Relaxed structures: Ni(001) on V2O5(001) (shcherbinaite structure)

The metal film is strained to fit the substrate, and the learned potential PET-MAD placed it. DFT then relaxed the substrate's upper half and the film's two nearest planes, with the rest of the film rigid.

The strained film alone (60 Ni atoms), relaxed in r2SCAN+rVV10:
60
Lattice="7.0742 0 0 0 11.5532 0 0 0 26.203" pbc="T T F"
Ni 0.611 6.366 15.054
Ni 2.967 6.367 15.054
Ni 5.326 6.368 15.055
Ni 1.785 1.779 15.32
Ni 4.144 1.788 15.329
Ni 6.503 1.786 15.328
Ni 1.789 4.223 15.326
Ni 4.147 4.227 15.327
Ni 6.505 4.226 15.327
Ni 1.789 8.509 15.326
Ni 4.147 8.507 15.33
Ni 6.505 8.506 15.33
Ni 1.789 10.948 15.326
Ni 4.147 10.949 15.328
Ni 6.505 10.947 15.327
Ni 0.609 0.59 17.087
Ni 2.968 0.591 17.087
Ni 5.325 0.591 17.088
Ni 0.609 2.915 17.083
Ni 2.968 2.916 17.085
Ni 5.326 2.917 17.084
Ni 0.61 5.221 17.149
Ni 2.967 5.221 17.149
Ni 5.326 5.222 17.15
Ni 0.611 7.513 17.149
Ni 2.967 7.514 17.149
Ni 0.61 9.819 17.082
Ni 2.968 9.819 17.082
Ni 5.326 9.82 17.082
Ni 5.326 7.514 17.152
Ni 1.788 1.746 18.958
Ni 4.147 1.746 18.958
Ni 6.505 1.746 18.958
Ni 1.788 4.057 18.958
Ni 4.147 4.057 18.958
Ni 6.505 4.057 18.958
Ni 1.788 6.367 18.958
Ni 4.147 6.367 18.958
Ni 6.505 6.367 18.958
Ni 1.788 8.678 18.958
Ni 4.147 8.678 18.958
Ni 6.505 8.678 18.958
Ni 1.788 10.989 18.958
Ni 4.147 10.989 18.958
Ni 6.505 10.989 18.958
Ni 0.61 0.591 20.691
Ni 2.968 0.591 20.691
Ni 5.326 0.591 20.691
Ni 0.61 2.901 20.691
Ni 2.968 2.901 20.691
Ni 5.326 2.901 20.691
Ni 0.61 5.212 20.691
Ni 2.968 5.212 20.691
Ni 5.326 5.212 20.691
Ni 0.61 7.523 20.691
Ni 2.968 7.523 20.691
Ni 5.326 7.523 20.691
Ni 0.61 9.833 20.691
Ni 2.968 9.833 20.691
Ni 5.326 9.833 20.691

The substrate's slab alone (40 O and 16 V atoms), relaxed in r2SCAN+rVV10:
56
Lattice="7.0742 0 0 0 11.5532 0 0 0 26.203" pbc="T T F"
O 1.769 4.046 5.501
O 5.306 4.046 5.501
O 1.769 7.508 5.5
O 5.306 7.508 5.5
V 1.769 4.054 7.06
V 5.306 4.054 7.06
V 1.769 7.501 7.059
V 5.306 7.501 7.059
O 0 3.637 7.532
O 3.537 3.637 7.532
O 1.769 5.777 7.499
O 5.306 5.777 7.499
O 0 7.918 7.531
O 3.538 7.918 7.531
O 0 0.001 7.566
O 3.537 0.001 7.566
O 1.769 2.05 7.565
O 5.306 2.05 7.565
O 1.769 9.505 7.565
O 5.306 9.505 7.565
V 0 1.71 8.079
V 3.537 1.71 8.079
V 0 9.844 8.079
V 3.537 9.844 8.079
O 0 1.695 9.652
O 3.537 1.695 9.652
O 0 9.858 9.652
O 3.537 9.858 9.652
O 1.768 4.081 9.777
O 5.306 4.081 9.777
O 1.768 7.472 9.777
O 5.306 7.472 9.777
V 1.768 4.067 11.35
V 5.306 4.067 11.35
V 1.768 7.486 11.35
V 5.306 7.486 11.35
O 0 0 11.93
O 3.537 0 11.93
O 1.768 2.141 11.898
O 5.306 2.141 11.898
O 0 3.727 11.864
O 3.537 3.727 11.864
O 1.768 5.776 11.863
O 5.305 5.776 11.863
O 0 7.826 11.864
O 3.537 7.826 11.864
O 1.768 9.412 11.897
O 5.306 9.412 11.897
V 0 1.723 12.369
V 3.537 1.723 12.369
V 0 9.829 12.369
V 3.537 9.829 12.369
O 0 1.73 13.928
O 3.537 1.73 13.928
O 0 9.823 13.928
O 3.537 9.823 13.928

The strained film alone (60 Ni atoms), relaxed in r2SCAN+rVV10:
60
Lattice="7.0742 0 0 0 11.5532 0 0 0 26.203" pbc="T T F"
Ni 1.313 1.739 16.059
Ni 3.671 1.739 16.059
Ni 6.029 1.739 16.059
Ni 1.313 4.049 16.059
Ni 3.671 4.049 16.059
Ni 6.029 4.049 16.059
Ni 1.313 6.36 16.059
Ni 3.671 6.36 16.059
Ni 6.029 6.36 16.059
Ni 1.313 8.671 16.059
Ni 3.671 8.671 16.059
Ni 6.029 8.671 16.059
Ni 1.313 10.981 16.059
Ni 3.671 10.981 16.059
Ni 6.029 10.981 16.059
Ni 0.134 0.583 17.838
Ni 2.492 0.583 17.838
Ni 4.85 0.583 17.838
Ni 0.134 2.894 17.838
Ni 2.492 2.894 17.838
Ni 4.85 2.894 17.838
Ni 0.134 5.205 17.838
Ni 2.492 5.205 17.838
Ni 4.85 5.205 17.838
Ni 0.134 7.515 17.838
Ni 2.492 7.515 17.838
Ni 4.85 7.515 17.838
Ni 0.134 9.826 17.838
Ni 2.492 9.826 17.838
Ni 4.85 9.826 17.838
Ni 1.313 1.738 19.691
Ni 3.671 1.738 19.691
Ni 6.029 1.738 19.691
Ni 1.313 4.049 19.691
Ni 3.671 4.049 19.691
Ni 6.029 4.049 19.691
Ni 1.313 6.36 19.691
Ni 3.671 6.36 19.691
Ni 6.029 6.36 19.691
Ni 1.313 8.67 19.691
Ni 3.671 8.67 19.691
Ni 6.029 8.67 19.691
Ni 1.313 10.981 19.691
Ni 3.671 10.981 19.691
Ni 6.029 10.981 19.691
Ni 0.134 0.583 21.424
Ni 2.492 0.583 21.424
Ni 4.85 0.583 21.424
Ni 0.134 2.894 21.424
Ni 2.492 2.894 21.424
Ni 4.85 2.894 21.424
Ni 0.134 5.204 21.424
Ni 2.492 5.204 21.424
Ni 4.85 5.204 21.424
Ni 0.134 7.515 21.424
Ni 2.492 7.515 21.424
Ni 4.85 7.515 21.424
Ni 0.134 9.825 21.424
Ni 2.492 9.825 21.424
Ni 4.85 9.825 21.424
